Relaxed surfaces of Nb2Sr7O12 (R-3)

Miller indices refer to the conventional cell with roughly a = 9.8 Å, c = 23.5 Å. A slab's termination, or an adsorbate's site, needn't be the most stable one. Unless it was free, the lattice is the bulk crystal's, which may come from another functional.

A (11-20) slab (12 Nb, 72 O and 42 Sr atoms), relaxed in r2SCAN:
126
Lattice="9.7191 0 0 -0.1067 13.7821 0 0 0 28.7305" pbc="T T F"
O 6.489 3.645 7.932
Sr 3.836 6.265 7.909
O 8.618 6.657 7.912
O 8.627 13.064 7.916
Sr 8.787 4.373 8.016
O 5.693 10.783 7.993
Sr 4.054 12.824 8
Sr 0.691 11.022 8.079
Sr 7.193 1.34 8.151
O 3.582 3.916 8.229
Sr 7.194 8.516 8.395
O 1.691 13.382 8.537
O 2.957 10.717 8.579
O 4.88 1.281 8.735
O 9.585 1.943 8.716
O 1.701 6.49 8.658
O 4.786 8.234 8.898
Sr 2.485 1.977 9.023
O 9.544 9.011 8.969
Nb 5.171 3.603 9.342
Nb 0.061 0.039 9.394
Nb 0.062 7.064 9.442
Nb 4.526 10.059 9.439
Sr 7.146 11.901 9.528
O 5.023 5.395 9.952
O 9.576 5.051 10.101
O 9.611 11.945 10.232
O 4.79 12.194 10.177
O 7.989 0.347 10.378
O 6.422 9.838 10.514
O 6.532 2.94 10.596
O 8.025 7.385 10.583
Sr 2.353 5.162 10.821
O 3.79 2.953 10.864
O 1.07 0.725 10.968
Sr 2.355 12.1 11.122
Sr 5.448 0.756 11.232
Sr 8.96 2.758 11.155
O 0.997 7.378 11.191
Sr 5.643 7.468 11.217
O 3.694 9.843 11.168
Sr 9.003 9.58 11.352
Sr 8.97 6.085 12.503
Sr 5.408 11.09 12.595
O 1.032 3.93 12.681
Sr 5.597 3.998 12.697
O 3.786 6.302 12.717
Sr 8.738 13.186 12.686
Sr 2.376 8.574 12.807
O 1.064 10.793 12.756
O 3.634 13.362 12.756
Sr 2.401 1.729 12.891
O 7.999 3.813 13.24
O 6.357 13.376 13.224
O 7.988 10.778 13.382
O 6.542 6.47 13.456
O 9.693 1.483 13.716
O 4.788 1.938 13.748
O 4.913 8.761 13.679
O 9.626 8.494 13.77
Nb 9.467 3.285 14.342
Nb 4.86 0 14.365
Sr 2.291 5.101 14.355
Nb 4.806 6.891 14.365
Sr 7.322 8.681 14.376
Nb 0.145 10.497 14.389
O -0.014 5.288 14.961
O 4.825 11.844 14.983
O -0.08 12.3 15.014
O 4.699 5.021 15.051
O 1.625 3.004 15.348
O 3.07 7.312 15.274
O 3.255 0.406 15.507
O 1.613 9.969 15.49
Sr 7.211 12.053 15.84
Sr 7.236 5.208 15.924
O 5.979 0.42 15.975
Sr 0.875 0.596 16.044
O 8.548 2.989 15.974
O 5.826 7.48 16.014
Sr 4.015 9.784 16.034
O 8.58 9.852 16.05
Sr 4.204 2.692 16.136
Sr 0.642 7.697 16.228
Sr 0.609 4.202 17.378
Sr 3.969 6.314 17.514
O 8.616 6.404 17.54
Sr 4.164 13.026 17.499
Sr 7.257 1.682 17.609
O 5.918 3.939 17.562
Sr 0.653 11.024 17.576
O 8.543 13.057 17.762
Sr 7.26 8.62 17.91
O 5.822 10.829 17.866
O 1.588 6.397 18.147
O 3.08 10.842 18.134
O 3.19 3.944 18.217
O 1.624 13.435 18.352
O 0.002 1.837 18.499
O 4.823 1.588 18.553
O 0.036 8.731 18.629
O 4.589 8.387 18.778
Sr 2.467 1.881 19.203
Nb 5.087 3.723 19.291
Nb 9.551 6.719 19.288
Nb 9.552 13.744 19.336
Nb 4.441 10.179 19.389
Sr 7.128 11.805 19.708
O 0.068 4.771 19.761
O 4.826 5.548 19.832
O 0.028 11.839 20.015
O 4.732 12.501 19.996
O 7.911 7.292 20.072
O 7.921 0.4 20.194
O 6.655 3.065 20.152
Sr 2.419 5.266 20.335
O 6.03 9.866 20.501
Sr 2.419 12.442 20.58
Sr 5.559 0.959 20.73
Sr 8.921 2.76 20.651
O 3.919 2.999 20.737
Sr 0.826 9.409 20.715
O 0.985 0.719 20.814
O 0.995 7.125 20.818
Sr 5.777 7.517 20.821
O 3.123 10.137 20.798

A (10-14) slab (12 Nb, 72 O and 42 Sr atoms), relaxed in r2SCAN:
126
Lattice="9.7723 0 0 0 13.7825 0 0 0 30.0169" pbc="T T F"
Sr 0.389 1.987 7.777
Sr 6.167 1.752 8.044
Sr 6.302 8.508 8.036
O 3.933 7.504 8.517
O 1.23 10.784 8.533
O 3.842 0.7 8.592
O 1.225 3.88 8.655
O 8.309 2.731 8.916
O 8.118 9.756 8.885
O 6.502 13.524 9.057
O 6.5 6.494 9.177
Sr 1.705 6.277 9.397
Sr 3.143 9.644 9.643
Sr 1.888 12.941 9.615
Nb 9.713 10.234 9.767
Sr 3.161 2.682 9.881
O 0.767 1.437 9.992
O 0.659 8.42 10.028
O 4.122 4.991 10.108
Nb 4.83 6.753 10.076
O 4.294 11.923 10.064
O 5.545 2.022 10.238
O 9.2 12.12 10.243
Nb 4.915 13.775 10.216
Nb 0 3.623 10.327
O 9.192 5.375 10.275
O 5.553 8.895 10.251
Sr 8.136 0.685 10.732
Sr 6.704 11.1 10.662
Sr 6.566 4.106 10.903
Sr 8.094 7.497 10.976
O 3.222 7.439 11.214
O 3.288 0.407 11.329
O 1.769 10.815 11.313
O 1.567 3.823 11.397
O 8.65 2.933 11.72
O 8.753 9.833 11.73
O 6.047 13.327 11.754
O 5.799 6.488 11.861
Sr 0.017 11.839 12.532
Sr 1.554 1.61 12.641
Sr 3.269 5.224 12.642
Sr 1.305 8.575 12.551
Sr 4.894 8.648 12.629
Sr 3.561 12.012 12.672
O 8.903 0.326 13.248
O 5.971 3.798 13.279
O 8.676 7.236 13.371
O 5.874 10.742 13.373
O 3.213 2.976 13.861
O 1.661 6.475 13.939
O 3.264 9.809 14.041
O 1.644 13.119 14.025
Sr 6.575 13.123 14.15
Sr 8.168 2.804 14.186
Sr 6.642 6.047 14.32
Sr 7.97 9.489 14.35
Nb 4.891 3.217 14.756
O 5.443 1.396 14.906
O 9.065 11.827 14.923
O 9.239 4.862 15.01
Nb 0 6.816 15.008
O 5.543 8.376 14.965
O 0.533 8.77 15.007
Nb 0 13.707 15.008
O 0.707 1.805 15.094
O 4.229 5.256 15.052
O 4.329 12.236 15.111
Nb 4.881 10.415 15.261
Sr 1.803 4.143 15.667
Sr 3.131 7.585 15.697
Sr 1.605 10.828 15.831
Sr 3.198 0.509 15.867
O 8.128 0.513 15.992
O 6.508 3.823 15.976
O 8.111 7.157 16.078
O 6.559 10.656 16.156
O 3.898 2.89 16.644
O 1.096 6.396 16.645
O 3.801 9.834 16.738
O 0.869 13.306 16.769
Sr 6.211 1.62 17.345
Sr 4.879 4.985 17.388
Sr 6.503 8.408 17.375
Sr 8.218 12.022 17.376
Sr 9.756 1.793 17.485
Sr 8.468 5.057 17.466
O 3.973 7.144 18.156
O 3.726 0.305 18.263
O 1.019 3.799 18.286
O 1.122 10.699 18.297
O 8.205 9.809 18.62
O 8.003 2.817 18.704
O 6.484 13.225 18.688
O 6.551 6.193 18.803
Sr 1.678 6.135 19.041
Sr 3.206 9.526 19.114
Sr 1.636 12.947 19.285
Sr 3.069 2.532 19.355
O 0.58 8.257 19.742
Nb 0 10.009 19.69
O 0.573 1.512 19.774
O 4.22 4.737 19.766
O 4.227 11.61 19.779
Nb 4.857 13.64 19.801
Nb 4.942 6.879 19.94
O 5.65 8.641 19.909
O 5.479 1.709 19.953
O 9.114 5.212 19.989
O 9.005 12.195 20.025
Sr 6.611 10.95 20.136
Nb 0.059 3.398 20.25
Sr 7.884 0.691 20.402
Sr 6.63 3.988 20.374
Sr 8.067 7.355 20.62
O 3.272 7.138 20.84
O 3.27 0.108 20.96
O 1.654 3.876 21.132
O 1.463 10.901 21.101
O 8.548 9.752 21.362
O 5.93 12.932 21.425
O 8.542 2.848 21.484
O 5.839 6.128 21.5
Sr 3.47 5.124 21.981
Sr 3.606 11.88 21.973
Sr 9.383 11.645 22.24

A (01-12) slab (8 Nb, 48 O and 28 Sr atoms), relaxed in r2SCAN with the first 30 atoms held:
84
Lattice="9.7191 0 0 0 9.7723 0 0 0 28.5063" pbc="T T F"
Nb 0.258 4.886 11.775
Nb 4.654 0 12.106
O 1.722 3.788 12.311
O 8.727 3.247 12.408
O 3.758 8.109 12.366
O 6.546 8.77 12.372
Sr 4.131 3.293 12.523
Sr 9.104 7.993 12.708
O 0.021 0.554 13.449
O 5.014 5.592 13.509
Sr 7.428 4.886 13.593
Sr 7.31 1.335 13.672
Sr 2.468 6.502 13.724
O 0.015 5.523 13.822
O 4.862 0.565 13.915
Sr 0.727 3.114 14.591
O 5.939 3.261 14.806
Sr 5.755 8.095 14.801
O 3.177 3.967 14.97
O 1.132 8.113 15.008
O 8.137 8.667 14.983
Nb 0.053 0 15.386
Nb 4.913 4.886 15.386
O 1.689 1.105 15.789
O 8.694 1.659 15.764
O 6.648 5.806 15.802
Sr 4.07 1.677 15.971
O 3.887 6.511 15.966
Sr 9.099 6.658 16.181
O 4.963 9.208 16.857
Sr 5.757 7.744 7.795
Sr 0.842 3.068 8.139
O 8.042 8.82 8.109
O 0.915 7.889 8.194
O 1.682 0.815 8.25
O 5.695 3.141 8.27
O 3.928 6.347 8.265
O 3.056 3.637 8.603
Nb 0.099 9.525 8.611
Nb 4.663 4.645 8.786
O 6.538 5.789 8.793
Sr 4.018 1.442 9.085
O 8.925 1.56 9.167
Sr 8.836 6.545 9.212
O 4.982 8.932 9.795
O 9.697 4.371 9.899
Sr 2.639 7.746 9.919
Sr 7.223 0.071 10.233
Sr 7.354 3.474 10.156
O 0.01 9.07 10.442
O 4.859 4.549 10.63
O 3.197 1.007 11.368
O 5.834 1.596 11.363
O 1.163 6.507 11.407
Sr 5.685 6.71 11.359
Sr 0.78 1.539 11.504
O 8.082 5.935 11.486
O 0.142 4.219 16.844
Sr 7.406 3.376 17.078
O 4.834 4.116 17.149
Sr 2.412 4.889 17.212
Sr 2.511 8.491 17.15
O 0.021 9.194 17.229
Sr 0.715 1.78 18.098
O 6.068 1.676 18.25
O 1.167 6.601 18.256
O 3.164 1.143 18.372
O 8.128 5.909 18.359
Sr 5.737 6.575 18.369
Nb 5.144 0.039 18.761
Nb 9.611 4.878 19.124
O 8.611 3.254 19.303
O 1.676 3.977 19.286
Sr 9.08 8.075 19.343
O 6.697 8.852 19.27
Sr 4.325 3.139 19.409
O 3.749 8.409 19.373
O 4.504 5.374 19.876
O 0.187 0.395 20.201
Sr 7.618 1.325 20.313
Sr 2.56 6.348 20.341
O 4.943 0.985 20.539
Sr 2.572 0.371 20.598
O 0.051 5.887 20.656

A (10-10) slab (16 Nb, 96 O and 56 Sr atoms), relaxed in r2SCAN with the first 68 atoms held:
168
Lattice="9.7723 0 0 0 23.7413 0 0 0 26.5664" pbc="T T F"
O 6.545 2.859 11.555
Sr 8 4.967 11.616
O 3.223 8.727 11.565
Sr 1.779 10.861 11.62
O 6.511 14.656 11.749
O 3.247 20.662 11.662
Sr 8.157 1.026 11.824
Sr 1.594 22.715 11.837
Nb 4.886 3.957 11.873
Sr 1.615 6.888 11.921
Sr 8.179 8.94 11.908
Nb 4.886 9.608 11.873
Sr 4.886 12.738 11.873
Sr 8.437 12.881 11.877
Sr 1.677 14.802 11.86
Nb 4.886 15.828 11.873
Sr 8.095 16.853 11.885
Sr 1.335 18.774 11.869
Sr 4.886 18.917 11.873
Nb 4.886 22.047 11.873
O 3.261 16.999 11.996
Sr 1.772 2.947 12.129
O 6.526 10.993 12.083
Sr 7.993 20.794 12.125
O 3.227 5.055 12.191
O 6.549 22.929 12.181
O 9.208 15.015 13.1
O 0.554 20.882 13.098
O 9.135 3.08 13.168
O 5.991 5.055 13.151
O 0.706 9.086 13.224
O 3.884 10.993 13.187
O 5.806 16.999 13.219
O 3.788 22.929 13.159
O 8.853 6.742 13.348
O 4.18 14.656 13.342
O 1.098 0.813 13.408
O 1.002 12.748 13.379
O 8.667 18.687 13.416
O 5.523 20.662 13.398
O 4.332 2.859 13.469
O 5.451 8.727 13.467
O 8.109 0.813 14.386
Sr 6.665 2.947 14.441
O 1.659 18.687 14.376
Sr 3.114 20.794 14.437
O 8.133 12.748 14.483
O 1.625 6.742 14.57
Sr 3.271 16.853 14.645
Sr 3.293 1.026 14.729
Nb 0 1.694 14.694
Sr 0 4.825 14.694
Sr 3.551 4.967 14.698
Sr 6.563 6.888 14.681
Nb 0 7.914 14.694
Sr 3.209 8.94 14.706
Sr 6.221 10.861 14.69
Sr 0 11.003 14.694
Nb 0 14.134 14.694
Sr 6.48 14.802 14.658
Nb 0 19.784 14.694
Sr 6.502 22.715 14.742
O 8.147 9.086 14.817
O 1.64 3.08 14.904
Sr 3.107 12.881 14.946
O 1.663 15.015 15.002
Sr 6.658 18.774 14.95
O 8.113 20.882 15.012
Sr 9.555 2.909 7.529
O 8.615 22.353 7.903
O 1.223 4.618 8.021
O 1.085 1.025 8.1
O 5.416 1.143 8.128
O 8.441 10.471 8.121
O 4.406 7.226 8.185
O 1.577 15.615 8.278
O 8.455 16.882 8.322
O 4.597 18.901 8.329
O 5.249 13.207 8.368
O 1.526 11.013 8.49
O 8.302 4.688 8.617
Sr 0.035 20.296 8.559
Sr 2.922 13.055 8.818
Sr 3.673 16.876 8.885
O 1.535 18.424 8.866
Nb 9.706 23.486 8.899
Sr 3.356 1.078 9.023
Sr 3.404 5.335 9.041
Sr 6.52 6.996 9.04
Sr 3.016 8.923 8.955
Sr 6.278 11.175 9.005
Nb 0.44 16.867 8.96
Sr 6.78 18.713 9.018
Sr 6.45 2.994 9.139
Nb 9.568 11.477 9.147
Sr 6.78 14.712 9.052
O 1.432 22.18 9.112
Sr 6.505 23.127 9.075
O 8.369 1.23 9.183
Sr 3.54 20.759 9.17
Nb 0.172 5.66 9.289
O 1.587 6.949 9.439
O 8.163 12.855 9.41
O 8.735 6.901 10.225
O 5.576 5.034 10.313
O 4.218 22.947 10.314
O 4.127 10.974 10.374
O 1.002 12.945 10.372
O 5.782 16.998 10.417
O 8.784 19.291 10.359
O 3.755 2.909 10.542
O 3.912 14.811 10.533
O 5.84 20.765 10.521
O 6.022 8.816 10.558
O 9.28 23.003 10.724
O 0.566 4.679 10.826
O 9.341 10.6 10.791
O 0.432 16.578 10.783
O 4.321 19.062 15.74
O 5.378 0.739 15.843
O 4.454 7.163 15.783
O 5.317 13.141 15.776
O 8.819 2.976 16.045
O 0.974 8.93 16.034
O 8.637 14.925 16.008
O 1.131 20.832 16.024
O 8.876 6.743 16.15
O 5.874 4.45 16.208
O 3.884 10.796 16.194
O 0.759 12.767 16.192
O 0.668 0.794 16.252
O 5.924 16.84 16.341
O 9.083 18.707 16.253
O 3.299 16.792 17.128
O 6.496 10.887 17.156
Nb 4.714 18.081 17.277
Sr 1.346 2.982 17.396
Nb 5.091 12.264 17.419
Sr 8.208 20.748 17.427
O 6.289 22.511 17.384
Sr 8.153 0.614 17.491
O 3.455 1.562 17.454
Sr 7.878 5.028 17.548
Sr 7.878 9.03 17.514
Sr 8.139 16.746 17.527
Sr 1.483 18.407 17.525
Sr 1.53 22.663 17.543
Nb 4.446 6.874 17.606
Sr 8.38 12.567 17.562
Sr 1.87 14.818 17.611
Nb 4.953 0.255 17.667
O 3.351 5.317 17.701
Sr 1.213 6.865 17.681
Sr 1.964 10.686 17.748
O 6.357 19.053 17.95
Sr 4.851 3.446 18.007
O 3.36 12.728 18.077
O 0.289 4.84 18.237
O 6.203 6.859 18.244
O 9.409 10.535 18.199
O 3.309 8.126 18.288
O 6.218 13.27 18.446
O 0.481 16.516 18.382
O 9.242 22.598 18.439
O 3.663 19.123 18.545
O 3.801 22.716 18.466
O 6.043 1.388 18.663
Sr 5.103 20.832 19.038
